Relaxed crystal structures

Re2RhPt8 (C2/m), relaxed in r2SCAN:
{"group": "C2/m", "cell": {"a": 14.096, "b": 3.883, "c": 6.226, "beta": 104.72}, "sites": [["Re", "4i", 0.2704, 0, 0.3781], ["Rh", "2a", 0, 0, 0], ["Pt", "4i", 0.0933, 0, 0.4591], ["Pt", "4i", 0.1839, 0, 0.9191], ["Pt", "4i", 0.3616, 0, 0.804], ["Pt", "4i", 0.4489, 0, 0.2645]]}

Pt32N (P-43m), no spin, relaxed in r2SCAN:
{"group": "P-43m", "cell": {"a": 7.939}, "sites": [["N", "1a", 0, 0, 0], ["Pt", "4e", 0.1397, 0.1397, 0.1397], ["Pt", "4e", 0.6255, 0.6255, 0.6255], ["Pt", "12i", 0.1251, 0.1251, 0.6239], ["Pt", "12i", 0.3789, 0.3789, 0.1267]]}

Re2RhPt8 (C2/m), relaxed in BEEF-vdW:
{"group": "C2/m", "cell": {"a": 14.277, "b": 3.932, "c": 6.298, "beta": 104.76}, "sites": [["Re", "4i", 0.2703, 0, 0.3789], ["Rh", "2a", 0, 0, 0], ["Pt", "4i", 0.0938, 0, 0.4594], ["Pt", "4i", 0.1839, 0, 0.9187], ["Pt", "4i", 0.3611, 0, 0.8039], ["Pt", "4i", 0.4491, 0, 0.2652]]}

Re12Rh6Pt48N (C2/m), no spin, relaxed in r2SCAN:
{"group": "C2/m", "cell": {"a": 14.157, "b": 11.644, "c": 12.512, "beta": 104.56}, "sites": [["N", "2b", 0, 0.5, 0], ["Rh", "2a", 0, 0, 0], ["Rh", "4g", 0, 0.3299, 0], ["Rh", "2c", 0, 0, 0.5], ["Rh", "4h", 0, 0.3328, 0.5], ["Re", "4i", 0.2693, 0, 0.1903], ["Re", "8j", 0.2713, 0.3333, 0.1901], ["Re", "4i", 0.2691, 0, 0.6862], ["Re", "8j", 0.2703, 0.3334, 0.6884], ["Pt", "4i", 0.0932, 0, 0.2306], ["Pt", "8j", 0.0952, 0.332, 0.2341], ["Pt", "4i", 0.0933, 0, 0.7305], ["Pt", "8j", 0.0932, 0.3323, 0.7272], ["Pt", "4i", 0.1833, 0, 0.4597], ["Pt", "8j", 0.1845, 0.3333, 0.4609], ["Pt", "4i", 0.1822, 0, 0.9609], ["Pt", "8j", 0.1853, 0.3328, 0.9582], ["Pt", "4i", 0.3612, 0, 0.4023], ["Pt", "8j", 0.362, 0.3338, 0.402], ["Pt", "4i", 0.3552, 0, 0.897], ["Pt", "8j", 0.3609, 0.3329, 0.9006], ["Pt", "4i", 0.4479, 0, 0.1427], ["Pt", "8j", 0.4492, 0.3333, 0.1327], ["Pt", "4i", 0.4479, 0, 0.6294], ["Pt", "8j", 0.4488, 0.3339, 0.6311]]}
